Relaxed structures: amorphous SiO2/HfO2 with an oxide layer of 75% In and 25% Nb

Each slab has the added oxide between SiO2 below and HfO2 above. Learned potentials melted, quenched and relaxed it. DFT then relaxed only its middle, for up to 12 steps.

A slab (Hf24In6Nb2O110Si24), relaxed in r2SCAN:
166
Lattice="10.5 0 0 0 10.5 0 0 0 29" pbc="T T F"
O 4.05 3.231 5.114
O 6.595 4.036 5.187
O 1.349 4.02 5.367
O 7.47 6.649 5.377
O 6.12 1.372 5.524
O 5.039 7.69 5.532
O 3.249 5.728 5.597
Si 5.555 2.891 5.699
O 6.96 9.418 5.734
Si 2.902 4.169 5.847
O 9.084 4.483 5.785
Si 7.578 5.099 5.951
Si 6.583 7.89 6.013
O 8.576 0.774 6.205
Si 0.034 3.964 6.351
Si 3.808 7.034 6.361
Si 7.029 0.372 6.46
O 2.605 8.134 6.471
O 0.008 2.388 6.739
O 0.534 10.145 6.703
Si 9.966 0.881 7.016
O 5.448 2.96 7.305
O 2.979 3.756 7.438
Si 1.488 8.949 7.357
O 0.316 5.029 7.543
O 6.995 5.216 7.486
O 6.71 7.757 7.638
O 4.504 6.445 7.735
O 0.514 7.755 7.913
O 6.599 0.377 8.084
Si 6.077 6.374 8.205
Si 4.164 3.02 8.262
O 2.411 9.719 8.442
O 9.461 0.794 8.545
Si 0.559 6.25 8.553
O 3.743 1.508 8.671
Si 2.663 0.518 9.375
O 1.941 6.156 9.387
O 4.561 3.977 9.475
O 9.821 6.059 9.557
Si 6.748 10.382 9.595
O 1.239 1.155 9.734
O 6.07 6.296 9.805
O 7.83 9.165 9.838
O 5.328 9.658 9.884
Si 10.141 1.007 10.033
O 7.101 1.131 10.527
O 3.481 7.979 10.524
O 9.853 2.404 10.795
Si 2.507 6.72 10.811
O 3.178 0.053 10.912
Si 4.132 4.171 11.017
Si 4.257 9.28 10.994
O 9.83 10.218 11.04
Si 9.433 5.957 11.101
O 7.977 5.245 11.207
Si 8.69 9.033 11.197
O 3.184 2.966 11.333
Si 6.473 5.754 11.261
O 3.49 5.582 11.403
O 9.221 7.536 11.515
O 5.674 4.35 11.686
O 1.334 7.143 11.791
O 10.286 4.834 11.938
In 6.91 2.383 12.098
Si 10.035 3.209 12.238
O 6.266 6.924 12.332
O 7.605 9.307 12.442
O 4.928 9.16 12.455
In 2.729 1.597 12.653
O 5.194 1.796 12.97
O 8.626 2.923 12.992
Si 6.276 8.408 12.973
O 0.848 2.666 13.071
In 0.872 7.35 13.76
O 3.15 0.548 14.263
O 9.659 8.216 14.315
O 6.454 8.402 14.558
O 1.476 5.573 14.83
In 8.308 9.602 14.771
Hf 4.978 1.628 14.93
O 2.375 8.321 14.869
O 7.154 0.812 15.191
In 1.324 3.445 15.177
O 3.556 3.095 15.38
O 7.755 6.051 15.45
O 4.47 6.379 15.44
O 9.734 3.769 15.621
O 1.081 1.37 15.833
O 6.047 3.013 15.988
Hf 2.516 10.048 16.007
O 4.656 0.097 16.217
Nb 6.144 6.759 16.161
In 8.098 2.557 16.338
Hf 2.513 6.752 16.262
O 0.674 9.497 16.542
Hf 9.322 5.552 16.586
O 0.455 6.849 16.93
O 8.442 9.489 16.852
Hf 4.539 3.985 17.044
O 1.522 3.276 17.432
O 6.27 8.261 17.359
Hf 6.297 10.313 17.38
Si 1.098 1.698 17.452
O 5.907 5.493 17.46
O 3.003 8.31 17.487
O 3.04 5.313 17.591
Nb 9.958 8.586 17.571
O 8.282 4.231 17.686
O 2.363 0.729 17.87
O 7.62 1.222 17.916
O 8.611 7.039 17.947
O 10.27 1.529 18.338
O 4.232 2.85 18.528
O 5.141 0.108 18.891
Hf 2.002 4.345 19.195
O 0.084 4.76 19.167
O 10.075 9.424 19.162
Hf 7.082 7.689 19.321
Hf 8.831 0.725 19.511
O 5.184 7.435 19.482
Hf 3.335 7.877 19.529
Hf 3.536 1.02 19.561
Hf 8.74 4.371 19.641
O 7.537 9.603 19.866
O 2.374 6.19 20.033
O 2.202 2.557 20.107
O 8.068 2.553 20.101
O 7.599 5.946 20.114
O 2.671 9.684 20.084
O 3.692 0.854 21.733
O 8.941 0.854 21.726
O 3.689 4.35 21.734
O 8.939 4.351 21.728
O 3.687 7.848 21.727
O 8.937 7.849 21.722
O 6.409 0.849 21.924
O 1.162 0.853 21.927
O 6.408 4.348 21.926
O 1.159 4.351 21.927
O 6.407 7.85 21.916
O 1.156 7.851 21.916
Hf 2.276 2.603 22.218
Hf 7.525 2.6 22.211
Hf 2.273 6.102 22.211
Hf 7.523 6.1 22.205
Hf 2.273 9.6 22.209
Hf 7.523 9.599 22.203
Hf 4.938 0.847 23.318
Hf 10.187 0.85 23.314
Hf 4.937 4.349 23.319
Hf 10.184 4.351 23.316
Hf 4.936 7.848 23.311
Hf 10.184 7.85 23.308
O 0.83 2.601 23.741
O 3.639 2.603 23.697
O 6.082 2.597 23.737
O 8.887 2.603 23.688
O 0.829 6.103 23.735
O 3.637 6.103 23.689
O 6.081 6.101 23.733
O 8.886 6.106 23.684
O 0.831 9.597 23.733
O 3.639 9.598 23.683
O 6.082 9.596 23.733
O 8.888 9.601 23.679

A slab (Hf24In6Nb2O110Si24), relaxed in r2SCAN:
166
Lattice="10.5 0 0 0 10.5 0 0 0 29" pbc="T T F"
O 5.556 5.339 5.165
O 2.915 6.08 5.192
O 3.831 10.454 5.204
O 4.749 7.971 5.286
O 6.627 9.704 5.308
O 1.243 9.675 5.439
O 7.293 3.114 5.717
Si 4.431 6.442 5.67
O 9.223 9.119 5.707
Si 5.069 9.499 5.744
O 1.045 4.351 5.826
O 0.517 7.113 5.824
Si 2.395 0.167 6.003
O 1.891 1.73 6.057
O 9.864 2.401 6.128
Si 1.555 5.878 6.081
Si 6.113 4.17 6.163
Si 0.204 8.68 6.216
Si 7.862 9.688 6.385
Si 0.844 2.901 6.562
O 4.822 3.277 6.636
Si 8.362 2.306 6.694
O 8.015 0.734 6.874
O 4.457 6.346 7.285
O 5.171 9.845 7.343
O 6.718 4.893 7.502
O 2.683 10.059 7.489
O 7.599 8.615 7.6
O 1.917 5.953 7.662
O 0.293 8.938 7.823
Si 4.509 2.993 8.215
O 8.348 3.036 8.165
O 0.941 3.118 8.175
Si 3.371 5.82 8.347
Si 4.021 10.445 8.325
O 3.85 1.557 8.414
O 10.488 0.845 8.619
Si 7.117 3.914 8.746
O 3.652 4.265 8.765
O 5.873 2.976 9.104
Si 0.074 9.817 9.115
Si 7.894 8.549 9.2
Si 0.524 2.179 9.36
O 8.241 7.018 9.474
O 9.161 9.4 9.716
O 0.011 5.596 9.82
O 2.824 6.354 9.834
O 3.992 9.836 9.817
O 7.82 4.654 10.021
O 6.755 9.186 10.163
O 1.757 1.794 10.337
O 9.849 2.738 10.297
Si 8.945 5.82 10.28
O 1.139 9.738 10.321
Si 1.446 5.902 10.641
O 7.859 1.038 10.986
Si 1.424 0.514 11.293
Si 6.97 10.229 11.416
Si 9.176 1.831 11.458
Si 4.084 9.867 11.468
O 1.679 4.585 11.602
O 1.013 7.176 11.583
O 5.462 0.19 11.8
O 9.063 6.19 11.884
O 10.483 0.936 12.018
O 2.781 0.203 12.097
O 4.082 8.433 12.175
O 5.101 3.575 12.268
O 8.719 2.973 12.504
O 7.77 9.581 12.63
Si 10.304 6.98 12.651
In 3.304 4.125 12.901
In 0.031 3.797 13.332
In 6.727 3.339 13.423
O 9.924 8.358 13.367
O 0.371 5.874 13.723
Si 8.692 9.312 13.954
O 1.82 3.151 14.153
O 3.367 5.83 14.171
In 4.081 8.016 14.154
O 9.256 0.166 14.648
O 6.881 1.783 14.76
O 6.608 4.878 14.813
O 9.271 3.474 14.921
O 7.806 8.432 14.941
O 5.144 9.701 15.023
O 4.372 2.967 15.428
Hf 1.549 6.138 15.481
O 2.275 8.049 15.613
O 5.134 7.087 15.66
Hf 8.681 1.71 15.85
Hf 4.814 5.036 15.806
Hf 5.309 1.06 15.906
In 8.435 5.2 15.931
O 3.093 0.73 16.154
Hf 2.311 2.662 16.156
O 10.323 6.067 16.239
O 2.582 4.704 16.447
Hf 6.422 8.53 16.364
O 7.111 0.082 16.683
O 0.406 2.179 16.719
O 7.756 3.33 16.91
O 7.532 6.827 16.974
Hf 2.604 9.44 17.036
O 4.529 9.125 17.488
O 5.277 5.066 17.664
O 5.225 1.654 17.828
O 8.925 1.473 18.003
O 1.017 10.227 18.029
O 9.4 8.619 18.162
O 9.017 5.164 18.316
O 2.377 2.189 18.435
In 8.097 10.205 18.62
Hf 0.446 1.551 18.729
Nb 8.415 3.426 18.706
Nb 8.425 6.96 18.708
O 6.71 8.674 18.668
O 2.473 8.44 18.897
Hf 4.112 1.841 19.351
Hf 4.691 8.641 19.43
Hf 5.564 5.151 19.62
Hf 0.506 8.739 19.56
O 9.946 3.032 19.773
O 6.979 3.575 19.75
O 7.149 6.452 19.869
O 4.443 6.798 20.039
O 9.934 7.081 20.009
O 9.872 10.456 20
O 4.32 3.622 20.088
O 4.248 10.466 20.066
O 0.532 1.682 21.72
O 5.782 1.682 21.718
O 0.533 5.183 21.722
O 5.783 5.184 21.719
O 0.536 8.677 21.724
O 5.783 8.68 21.72
O 3.255 1.69 21.913
O 8.504 1.681 21.912
O 3.254 5.193 21.915
O 8.505 5.185 21.916
O 3.255 8.688 21.915
O 8.507 8.682 21.915
Hf 4.37 3.441 22.201
Hf 9.62 3.434 22.202
Hf 4.372 6.939 22.204
Hf 9.624 6.934 22.207
Hf 4.37 10.438 22.201
Hf 9.621 10.433 22.202
Hf 1.785 1.689 23.303
Hf 7.032 1.682 23.302
Hf 1.784 5.189 23.307
Hf 7.035 5.183 23.304
Hf 1.787 8.687 23.308
Hf 7.036 8.682 23.304
O 0.489 3.439 23.677
O 2.931 3.44 23.727
O 5.739 3.437 23.676
O 8.18 3.431 23.725
O 0.493 6.933 23.683
O 2.937 6.941 23.734
O 5.743 6.934 23.678
O 8.185 6.934 23.732
O 0.489 10.439 23.677
O 2.931 10.44 23.726
O 5.737 10.437 23.676
O 8.18 10.432 23.726

A slab (Hf24In6Nb2O110Si24), relaxed in r2SCAN:
166
Lattice="10.5 0 0 0 10.5 0 0 0 29" pbc="T T F"
O 7.792 6.409 5.169
O 9.318 0.576 5.283
O 6.5 4.325 5.322
O 5.131 6.697 5.277
O 0.735 9.336 5.307
O 4.4 3.028 5.359
O 9.634 3.344 5.453
O 1.735 3.892 5.544
O 7.236 1.981 5.608
O 2.828 7.731 5.566
Si 6.416 5.857 5.744
O 10.344 5.91 5.66
Si 8.843 1.992 5.943
Si 5.953 2.95 5.924
O 9.013 8.357 5.923
Si 9.833 9.723 6.019
Si 0.259 4.372 6.063
Si 9.035 6.769 6.125
Si 2.049 9.017 6.164
Si 3.193 3.701 6.272
O 2.794 10.474 6.271
Si 3.943 6.858 6.38
O 3.531 5.275 6.753
O 3.059 2.506 7.394
O 6.294 5.914 7.373
O 9.304 1.963 7.512
O 5.747 2.725 7.513
Si 2.815 0.906 7.624
O 4.352 7.884 7.616
O 1.593 8.544 7.647
O 9.842 10.011 7.619
O 0.318 4.396 7.691
O 8.743 6.346 7.697
Si 10.226 0.905 8.346
O 1.346 0.961 8.315
O 3.918 0.04 8.509
Si 7.461 5.685 8.475
O 7.516 4.09 8.792
Si 4.297 8.992 8.772
Si 6.427 2.866 9.024
O 1.678 6.3 8.97
Si 0.762 4.968 9.129
Si 1.732 7.912 9.142
O 5.798 8.986 9.264
O 7.125 1.465 9.525
O 7.203 6.692 9.739
O 3.175 8.38 9.762
O 9.805 0.868 9.862
O 1.565 3.744 9.863
O 10.039 5.412 10.121
O 5.359 3.367 10.171
Si 6.664 8.121 10.307
O 0.764 8.407 10.357
O 7.737 9.314 10.638
Si 7.296 0.404 10.805
O 9.205 3.201 11.063
Si 9.748 1.704 11.228
Si 1.667 3.242 11.422
Si 9.781 4.642 11.542
O 5.682 7.757 11.536
O 5.895 0.533 11.58
Si 4.758 3.745 11.65
O 0.821 1.84 11.704
O 3.232 3.144 11.8
O 8.466 0.931 11.899
O 4.683 5.352 11.876
O 0.769 4.35 12.226
Nb 1.337 8.128 12.201
Si 4.642 6.885 12.423
O 3.084 7.394 12.353
O 8.746 5.24 12.59
O 0.167 6.931 12.785
O 5.693 3.148 12.857
O 1.041 9.429 13.439
Hf 6.054 1.012 13.492
O 5.146 7.091 13.939
O 6.635 9.63 13.9
Hf 9.302 6.215 14.271
O 4.41 1.01 14.449
O 7.518 2.005 14.559
In 6.541 4.015 14.641
O 7.329 5.9 14.776
Nb 6.672 8.006 14.79
O 8.645 8.041 14.761
O 0.601 6.988 15.459
In 0.526 9.134 15.472
O 9.912 4.791 15.587
Si 0.702 5.554 16.243
In 3.644 1.126 16.262
In 8.143 1.263 16.329
O 5.71 3.251 16.291
O 2.058 4.721 16.283
O 6.045 8.595 16.351
O 2.141 10.122 16.352
O 9.609 10.272 16.487
O 4.386 0.095 17.94
O 3.53 2.48 17.856
O 8.091 2.605 17.928
O 0.336 5.648 17.862
O 7.425 0.1 17.96
O 0.51 8.379 18.043
In 5.936 4.16 18.111
O 7.731 5.255 18.081
O 0.569 2.953 18.172
Hf 2.398 4.159 18.224
O 4.126 5.152 18.167
O 4.165 7.962 18.2
O 7.674 8.048 18.244
In 2.503 9.251 18.235
Hf 9.22 9.323 18.345
Hf 5.855 9.197 18.417
Hf 9.374 4.187 18.515
O 2.216 0.419 19.487
O 9.51 0.428 19.514
Hf 4.108 1.438 19.584
Hf 7.546 1.461 19.621
Hf 0.604 6.916 19.638
Hf 0.669 1.67 19.713
O 2.207 5.611 19.688
Hf 4.113 6.589 19.659
Hf 7.598 6.625 19.693
O 5.858 2.774 19.79
O 5.868 0.264 19.925
O 5.896 5.582 19.898
O 9.439 5.612 19.963
O 2.42 2.894 20.121
O 9.296 2.912 20.149
O 2.304 8.111 20.109
O 5.889 8.078 20.121
O 9.41 8.186 20.116
O 0.612 1.739 21.766
O 4.109 1.74 21.766
O 7.611 1.741 21.767
O 0.612 6.991 21.758
O 4.113 6.992 21.758
O 7.614 6.992 21.759
O 0.613 4.266 21.956
O 4.109 4.266 21.953
O 7.611 4.268 21.955
O 0.612 9.518 21.955
O 4.117 9.519 21.954
O 7.615 9.52 21.952
Hf 2.36 3.149 22.248
Hf 5.86 3.152 22.245
Hf 9.361 3.151 22.247
Hf 2.364 8.403 22.238
Hf 5.865 8.403 22.239
Hf 9.363 8.403 22.241
Hf 0.613 0.486 23.349
Hf 4.115 0.486 23.348
Hf 7.614 0.487 23.349
Hf 0.613 5.739 23.343
Hf 4.111 5.739 23.341
Hf 7.612 5.739 23.343
O 2.36 1.779 23.724
O 5.857 1.784 23.721
O 9.364 1.782 23.721
O 2.361 7.032 23.71
O 5.862 7.035 23.713
O 9.365 7.032 23.715
O 2.363 4.589 23.773
O 5.86 4.594 23.767
O 9.361 4.591 23.77
O 2.365 9.837 23.768
O 5.867 9.84 23.77
O 9.361 9.838 23.773

A slab (Hf24In6Nb2O110Si24), relaxed in r2SCAN:
166
Lattice="10.5 0 0 0 10.5 0 0 0 29" pbc="T T F"
O 3.676 7.601 5.151
O 3.082 10.198 5.285
O 2.122 2.226 5.448
O 2.661 4.949 5.442
O 5.307 5.463 5.367
O 0.123 4.007 5.643
Si 3.829 6.07 5.748
O 5.762 9.239 5.658
Si 4.127 9.036 5.83
O 0.396 0.261 5.876
O 7.866 4.524 5.9
O 7.292 7.121 5.891
Si 1.979 0.696 6.024
O 8.884 2.026 6.001
Si 1.704 3.715 6.005
O 8.358 9.813 5.955
Si 6.698 5.622 6.247
Si 9.169 3.607 6.325
Si 7.172 8.71 6.324
Si 9.377 0.523 6.453
O 3.804 6.419 7.331
O 4.008 9.13 7.447
O 2.336 0.606 7.619
O 1.901 3.538 7.607
O 6.119 5.39 7.799
O 9.402 3.874 7.91
O 7.287 8.563 7.958
O 9.405 0.626 8.08
O 8.967 6.445 8.194
Si 3.455 10.267 8.442
Si 4.685 5.792 8.522
Si 9.754 5.168 8.815
O 0.86 5.498 8.867
Si 8.414 7.812 8.868
O 4.608 0.813 8.965
Si 2.079 4.35 8.998
O 9.697 8.759 9.126
O 3.674 4.726 9.188
O 4.907 7.127 9.483
Si 9.694 10.349 9.47
O 2.944 9.254 9.598
O 0.543 0.228 10.273
O 1.845 3.422 10.294
O 9.245 4.82 10.307
O 7.682 7.467 10.281
Si 4.044 8.252 10.348
O 8.481 0.085 10.56
Si 4.775 0.66 10.586
O 4.978 9.553 10.943
O 6.053 1.543 11.038
O 3.498 1.438 11.207
O 3.225 7.307 11.323
Si 2.456 2.646 11.59
Si 8.776 4.607 11.817
Si 0.897 0.318 11.889
O 7.704 3.396 11.913
Si 7.452 7.408 11.874
Si 8.56 10.246 12.148
O 1.182 1.867 12.227
Si 6.784 2.146 12.319
O 8.117 5.992 12.382
O 2.054 9.883 12.433
O 5.996 7.427 12.546
O 8.122 8.75 12.519
O 3.112 3.596 12.699
In 1.981 7.911 12.744
O 10.046 10.406 12.696
O 10.022 4.313 12.825
O 7.679 0.89 12.96
O 0.151 7.12 13.173
O 5.854 2.45 13.612
Nb 10.401 5.619 14.182
O 3.341 7.481 14.22
Hf 5.332 7.911 14.342
In 3.906 2.827 14.388
O 5.474 9.955 14.569
O 5.184 5.933 14.909
O 2.538 1.195 15.032
In 6.744 1.124 15.148
O 1.491 5.541 15.087
O 8.911 5.63 15.253
O 0.021 0.562 15.416
In 6.955 5.345 15.644
Si 1.207 1.55 15.896
O 3.712 4.125 15.933
Hf 3.276 6.13 15.877
O 6.908 7.584 15.901
O 8.089 10.043 15.862
In 3.941 10.324 15.946
O 7.53 2.943 15.968
O 10.453 8.443 16.03
O 0.621 3.022 16.09
Si 9.701 9.867 16.063
O 4.891 1.684 16.192
O 4.176 8.242 16.332
O 1.582 1.264 17.504
O 2.021 6.911 17.511
Hf 7.475 8.554 17.466
O 6.314 4.743 17.593
In 4.348 3.23 17.715
O 9.642 9.902 17.747
O 4.212 6.052 17.818
O 5.726 9.824 17.757
Hf 7.782 3.329 17.868
O 9.507 4.522 17.862
O 2.442 9.474 18.013
Hf 0.582 8.209 18.056
Hf 0.586 3.132 18.165
O 2.361 4.005 18.167
O 9.013 7.414 18.32
Hf 4.247 8.182 18.348
O 9.207 2.017 18.434
O 6.327 2.214 18.711
O 6.247 7.546 18.735
O 3.833 1.527 19.021
Nb 2.327 0.453 19.304
Hf 2.471 5.697 19.303
Hf 5.764 0.476 19.399
Hf 5.689 5.691 19.37
Hf 9.483 5.751 19.44
Hf 9.543 0.422 19.483
O 0.7 6.88 19.592
O 7.646 10.066 19.728
O 0.852 1.625 19.762
O 7.627 4.717 19.822
O 0.626 9.588 19.82
O 4.243 4.334 19.852
O 0.548 4.4 19.9
O 4.098 9.721 19.899
O 3.951 6.994 19.969
O 2.372 0.348 21.523
O 5.872 0.351 21.517
O 9.363 0.35 21.52
O 2.374 5.6 21.527
O 5.876 5.603 21.529
O 9.365 5.601 21.531
O 2.376 3.071 21.716
O 5.873 3.074 21.721
O 9.371 3.075 21.719
O 2.375 8.321 21.719
O 5.878 8.321 21.722
O 9.374 8.321 21.719
Hf 0.625 4.188 22.008
Hf 4.125 4.188 22.01
Hf 7.622 4.191 22.013
Hf 0.624 9.436 22.004
Hf 4.127 9.435 22.003
Hf 7.624 9.437 22.003
Hf 2.374 1.599 23.106
Hf 5.873 1.597 23.106
Hf 9.37 1.6 23.105
Hf 5.876 6.85 23.116
Hf 2.375 6.851 23.111
Hf 9.373 6.851 23.115
O 0.617 0.303 23.476
O 4.126 0.301 23.476
O 7.619 0.304 23.477
O 0.625 2.744 23.528
O 4.121 2.743 23.535
O 7.622 2.746 23.535
O 0.625 5.554 23.483
O 4.125 5.553 23.485
O 7.622 5.554 23.493
O 0.625 7.997 23.533
O 4.125 7.996 23.533
O 7.627 7.999 23.538

A slab (Hf24In6Nb2O110Si24), relaxed in r2SCAN:
166
Lattice="10.5 0 0 0 10.5 0 0 0 29" pbc="T T F"
O 2.317 4.683 5.126
O 4.77 3.497 5.319
O 10.159 4.002 5.289
O 4.715 6.122 5.397
O 7.372 3.883 5.678
Si 3.841 4.795 5.719
O 1.594 2.268 5.9
Si 1.159 3.825 5.915
O 6.919 7.622 5.931
O 6.469 1.469 6.152
Si 6.066 3.047 6.203
Si 8.874 3.632 6.24
O 2.811 0.039 6.272
O 8.157 9.908 6.273
Si 5.41 7.195 6.407
O 8.982 2.022 6.534
O 4.389 8.449 6.475
O 9.612 7.793 6.687
Si 7.846 0.887 6.829
Si 8.081 8.376 6.814
Si 2.26 1.358 7.049
Si 3.17 9.232 7.166
O 3.602 4.779 7.318
O 1.856 8.238 7.332
O 1.033 4.197 7.501
O 8.996 4.578 7.563
O 5.712 3.369 7.775
Si 0.318 7.854 7.808
O 3.384 2.216 7.861
O 5.585 6.609 7.922
O 1.217 0.791 8.151
Si 4.162 3.597 8.26
O 7.768 0.681 8.415
Si 10.361 4.846 8.415
O 7.567 8.204 8.374
O 3.718 9.927 8.542
O 0.245 6.421 8.581
O 10.392 9.069 8.784
Si 6.51 7.212 9.08
Si 0.661 10.377 9.376
O 7.195 5.884 9.722
O 5.593 0.613 9.834
Si 7.087 1.301 9.84
O 4.027 3.856 9.818
Si 4.757 9.722 9.826
O 10.302 4.157 9.85
O 5.619 8.319 9.882
O 7.038 2.98 10.073
O 10.421 0.963 10.367
O 1.62 9.66 10.459
O 2.086 2.364 10.738
Si 7.039 4.546 10.697
O 7.869 0.656 11.087
Si 3.292 3.359 11.174
O 3.974 9.538 11.242
O 2.425 7.26 11.283
Si 9.948 4.46 11.394
Si 0.774 1.794 11.465
Si 2.528 8.886 11.543
O 8.391 4.62 11.623
O 5.829 5.051 11.614
O 2.68 4.721 11.843
O 0.264 5.75 11.918
O 10.459 3.086 12.146
Si 1.845 6.045 12.174
O 4.182 2.717 12.32
O 1.071 1.016 12.859
In 7.723 10.447 12.92
O 2.061 9.016 13.065
In 5.16 4.23 13.285
O 8.879 8.703 13.399
In 0.292 9.638 13.689
O 1.943 6.264 13.783
O 6.674 3.146 14.024
O 6.194 0.469 14.123
O 9.312 0.717 14.168
In 0.294 2.282 14.38
Si 6.184 1.886 14.872
O 9.255 3.511 14.877
O 2.148 3.028 14.994
O 4.049 5.275 14.959
Si 2.682 6.341 15.202
In 8.814 7.861 15.32
O 4.683 2.358 15.459
O 9.729 6.128 15.601
O 2.582 7.84 15.76
O 0.058 9.156 15.844
Nb 3.433 3.634 16.055
In 8.886 0.388 16.163
O 7.115 1.767 16.224
Nb 8.839 4.622 16.212
O 7.088 5.297 16.166
O 7.574 9.13 16.277
O 2.127 5.341 16.397
O 0.241 1.511 16.463
Hf 1.55 8.744 17.312
O 5.128 3.753 17.729
O 10.212 4.336 17.667
O 2.56 3.224 17.803
O 2.713 10.453 17.765
O 5.437 7.269 17.894
O 5.528 0.114 17.986
O 7.807 3.696 18.017
O 7.928 7.036 18.009
O 8.063 0.362 18.099
Hf 1.351 1.46 18.128
Hf 6.71 8.897 18.149
Hf 6.566 1.918 18.23
Hf 6.457 5.478 18.151
O 2.638 7.19 18.198
O 0.189 7.383 18.215
Hf 1.288 5.622 18.338
O 0.312 10.133 18.575
O 10.385 2.076 19.413
Hf 4.022 0.062 19.478
Hf 3.923 3.603 19.465
Hf 9.213 3.757 19.497
Hf 9.166 7.038 19.53
Hf 4.093 7.284 19.539
Hf 9.285 0.327 19.62
O 5.116 1.957 19.669
O 5.045 5.393 19.67
O 5.314 8.916 19.793
O 2.598 1.766 19.916
O 2.518 5.181 19.89
O 7.811 5.413 19.942
O 10.385 5.412 19.891
O 8.175 8.922 19.856
O 7.867 1.974 19.985
O 2.76 8.959 20.035
O 3.794 0.147 21.629
O 9.045 0.14 21.637
O 3.792 3.648 21.633
O 9.043 3.646 21.637
O 9.039 7.145 21.635
O 3.787 7.156 21.631
O 1.268 0.148 21.824
O 6.519 0.146 21.83
O 1.266 3.649 21.825
O 6.519 3.647 21.831
O 1.263 7.149 21.825
O 6.514 7.147 21.828
Hf 2.384 1.898 22.114
Hf 7.634 1.896 22.123
Hf 2.381 5.4 22.116
Hf 7.631 5.399 22.121
Hf 2.383 8.899 22.113
Hf 7.633 8.897 22.12
Hf 5.047 0.145 23.215
Hf 10.302 0.144 23.216
Hf 5.047 3.646 23.217
Hf 10.299 3.646 23.218
Hf 5.044 7.148 23.216
Hf 10.297 7.147 23.217
O 0.948 1.895 23.638
O 3.755 1.899 23.586
O 6.196 1.896 23.643
O 9.008 1.899 23.592
O 0.946 5.397 23.64
O 3.752 5.402 23.587
O 6.192 5.397 23.643
O 9.005 5.399 23.591
O 0.947 8.897 23.64
O 3.754 8.903 23.587
O 6.195 8.895 23.643
O 9.005 8.896 23.593
